Relaxed structures: P42/mnm SnO2(110) on Pm-3m TlBr(110)

3 cells of SnO2(110) on 3 of TlBr(110), with [1-10] along [1-11]; the film is strained by +1.9% and +0.7% in the plane and −0.1% along its normal. The learned potential PET-MAD placed the film on the substrate, for up to three pairs of terminations. DFT then relaxed up to 6 Å on each side of the interface, with the rest of the substrate held and the rest of the film rigid, and the same atoms of each slab alone.

The interface (21 Br, 72 O, 36 Sn and 21 Tl atoms), relaxed in r2SCAN+rVV10:
150
Lattice="3.9523 5.5893 0 -7.9045 5.5893 0 0 0 51.84" pbc="T T F"
Br -1.994 2.802 6.593
Br 1.959 2.802 6.593
Tl -3.969 5.584 6.588
Tl -0.016 5.584 6.588
Tl 3.936 5.584 6.588
Br -1.994 8.392 6.593
Tl -0.005 2.798 9.339
Br -5.939 5.594 9.33
Br -1.987 5.594 9.33
Br 1.966 5.594 9.33
Tl -3.958 8.387 9.339
Tl -0.005 8.387 9.339
Tl 0 0 12.21
Br -1.976 2.795 12.21
Br 1.976 2.795 12.21
Tl -3.952 5.589 12.21
Tl 0 5.589 12.21
Br -1.976 8.384 12.21
Tl -3.952 2.795 15.005
Tl 0 2.795 15.005
Br -5.928 5.589 15.005
Br -1.976 5.589 15.005
Br 1.976 5.589 15.005
Tl -3.952 8.384 15.005
Tl 0 0 17.8
Br -1.976 2.795 17.8
Br 1.976 2.795 17.8
Tl -3.952 5.589 17.8
Tl 0 5.589 17.8
Br -1.976 8.384 17.8
Tl -3.867 2.825 20.452
Tl -0.088 2.831 20.616
Br 1.904 5.477 20.604
Br -5.915 5.647 20.601
Br -1.967 5.704 20.59
Tl -3.994 8.266 20.584
Br -2.06 2.746 23.207
Tl -0.172 0.22 23.488
Tl -1.243 9.258 23.571
Tl -0.133 5.755 23.713
Br 1.418 2.847 24.404
Br -3.639 6.218 24.414
O 3.296 5.368 25.83
O 0.572 7.114 25.826
O -1.946 9.079 25.837
O -0.766 2.442 27.005
O -3.35 4.249 27.044
O -6.013 6.152 27.018
Sn 1.336 2.566 27.077
O 0.715 4.559 27.083
Sn -3.939 6.271 27.081
Sn 1.965 6.288 27.051
O -1.855 6.368 27.116
Sn -0.652 8.118 27.087
O -4.492 8.275 27.104
Sn -3.292 10.009 27.066
Sn -1.323 4.393 27.27
O 3.289 5.357 28.41
O 0.692 7.233 28.43
O -1.963 9.075 28.415
O 1.302 2.542 29.142
O -3.95 6.245 29.146
O -1.325 4.384 29.24
Sn -5.269 7.197 30.445
O -1.2 1.765 30.488
Sn 0.014 3.463 30.505
O -3.844 3.631 30.484
O 1.207 5.178 30.471
Sn -2.645 5.342 30.502
Sn 3.293 5.337 30.455
O -6.476 5.493 30.469
O -1.426 7.041 30.464
Sn 0.665 7.202 30.468
O -4.064 8.903 30.463
Sn -1.975 9.062 30.459
O 1.32 2.541 31.766
O -1.315 4.404 31.766
O -3.949 6.267 31.766
O 3.297 5.337 32.522
O 0.662 7.2 32.522
O -1.973 9.063 32.522
O -0.76 2.389 33.821
Sn 1.321 2.544 33.822
O -3.395 4.252 33.821
Sn -1.314 4.408 33.822
O 0.766 4.563 33.823
O -6.03 6.115 33.821
Sn -3.949 6.271 33.822
Sn 1.981 6.27 33.822
O -1.869 6.426 33.823
Sn -0.654 8.133 33.822
O -4.504 8.289 33.823
Sn -3.289 9.996 33.822
O 3.296 5.336 35.121
O 0.662 7.199 35.121
O -1.973 9.062 35.121
O 1.321 2.542 35.878
O -1.314 4.405 35.878
O -3.949 6.269 35.878
O -1.21 1.768 37.178
Sn 0.004 3.476 37.177
O -3.845 3.631 37.178
O 1.216 5.184 37.176
Sn -2.63 5.339 37.177
Sn 3.297 5.339 37.177
O -6.48 5.495 37.178
O -1.419 7.047 37.176
Sn -5.265 7.202 37.177
Sn 0.662 7.202 37.177
O -4.054 8.91 37.176
Sn -1.973 9.065 37.177
O 1.32 2.541 38.476
O -1.315 4.404 38.476
O -3.949 6.267 38.476
O 3.297 5.337 39.233
O 0.662 7.2 39.233
O -1.973 9.063 39.233
O -0.77 2.379 40.519
O -3.404 4.242 40.519
O 0.776 4.564 40.52
O -6.039 6.106 40.519
Sn 1.979 6.267 40.484
O -1.859 6.427 40.52
Sn -0.656 8.13 40.484
O -4.494 8.29 40.52
Sn -3.291 9.993 40.484
Sn 1.32 2.54 40.565
Sn -1.315 4.403 40.565
Sn -3.95 6.266 40.565
O 3.295 5.334 41.795
O 0.66 7.197 41.795
O -1.974 9.06 41.795
O 1.32 2.538 42.611
O -1.315 4.401 42.611
O -3.95 6.264 42.611
Sn 3.294 5.332 43.791
Sn 0.659 7.195 43.791
Sn -1.976 9.058 43.791
O -1.246 1.704 44.043
Sn 0 3.469 44.046
O -3.881 3.567 44.043
O 1.247 5.231 44.037
Sn -2.635 5.332 44.046
O -6.516 5.431 44.043
O -1.388 7.094 44.037
Sn -5.269 7.195 44.046
O -4.023 8.957 44.037
O 1.316 2.536 45.206
O -1.319 4.399 45.206
O -3.954 6.262 45.206

The strained slab of P42/mnm SnO2(110) alone (72 O and 36 Sn atoms), relaxed in r2SCAN+rVV10:
108
Lattice="3.9523 5.5893 0 -7.9045 5.5893 0 0 0 33.6" pbc="T T F"
O 3.298 5.336 7.096
O 0.663 7.199 7.096
O -1.972 9.062 7.096
O -0.726 2.44 8.273
O -3.361 4.303 8.273
O 0.734 4.505 8.272
O -5.996 6.167 8.273
Sn 1.98 6.268 8.254
O -1.901 6.368 8.271
Sn -0.655 8.131 8.254
O -4.536 8.231 8.271
Sn -3.289 9.994 8.254
Sn 1.322 2.541 8.51
Sn -1.313 4.404 8.51
Sn -3.948 6.268 8.51
O 3.298 5.337 9.695
O 0.663 7.2 9.695
O -1.972 9.062 9.695
O 1.323 2.544 10.5
O -1.312 4.407 10.5
O -3.947 6.269 10.5
Sn 3.299 5.339 11.732
Sn 0.664 7.202 11.732
Sn -1.971 9.065 11.732
O -1.196 1.777 11.779
Sn 0.006 3.476 11.815
O -3.831 3.64 11.779
O 1.207 5.175 11.781
Sn -2.629 5.339 11.815
O -6.465 5.503 11.779
O -1.428 7.038 11.781
Sn -5.264 7.202 11.815
O -4.063 8.901 11.781
O 1.324 2.545 13.066
O -1.311 4.408 13.066
O -3.946 6.271 13.066
O 3.301 5.341 13.823
O 0.666 7.204 13.823
O -1.969 9.067 13.823
O -0.757 2.393 15.122
Sn 1.324 2.548 15.122
O -3.391 4.256 15.122
Sn -1.31 4.411 15.122
O 0.769 4.567 15.124
O -6.026 6.119 15.122
Sn -3.945 6.274 15.122
Sn 1.984 6.274 15.123
O -1.866 6.43 15.124
Sn -0.651 8.137 15.123
O -4.5 8.293 15.124
Sn -3.285 10 15.123
O 3.3 5.34 16.422
O 0.665 7.203 16.422
O -1.97 9.066 16.422
O 1.325 2.546 17.178
O -1.31 4.409 17.178
O -3.945 6.272 17.178
O -1.207 1.772 18.479
Sn 0.008 3.479 18.478
O -3.842 3.635 18.479
O 1.22 5.187 18.477
Sn -2.627 5.342 18.478
Sn 3.3 5.343 18.478
O -6.476 5.498 18.479
O -1.415 7.051 18.477
Sn -5.262 7.205 18.478
Sn 0.666 7.206 18.478
O -4.05 8.914 18.477
Sn -1.969 9.069 18.478
O 1.324 2.545 19.777
O -1.311 4.408 19.777
O -3.946 6.271 19.777
O 3.301 5.341 20.534
O 0.666 7.204 20.534
O -1.969 9.067 20.534
O -0.766 2.383 21.82
O -3.401 4.246 21.82
O 0.779 4.568 21.82
O -6.036 6.109 21.82
Sn 1.982 6.27 21.784
O -1.855 6.431 21.82
Sn -0.653 8.134 21.784
O -4.49 8.294 21.82
Sn -3.287 9.997 21.784
Sn 1.324 2.544 21.866
Sn -1.311 4.407 21.866
Sn -3.946 6.27 21.866
O 3.299 5.337 23.095
O 0.664 7.2 23.095
O -1.971 9.063 23.095
O 1.323 2.541 23.911
O -1.311 4.404 23.911
O -3.946 6.267 23.911
Sn 3.298 5.335 25.092
Sn 0.663 7.199 25.092
Sn -1.972 9.062 25.092
O -1.243 1.708 25.343
Sn 0.004 3.473 25.347
O -3.878 3.571 25.343
O 1.251 5.235 25.337
Sn -2.631 5.336 25.347
O -6.512 5.434 25.343
O -1.384 7.098 25.337
Sn -5.266 7.199 25.347
O -4.019 8.961 25.337
O 1.32 2.54 26.506
O -1.315 4.403 26.506
O -3.95 6.266 26.506
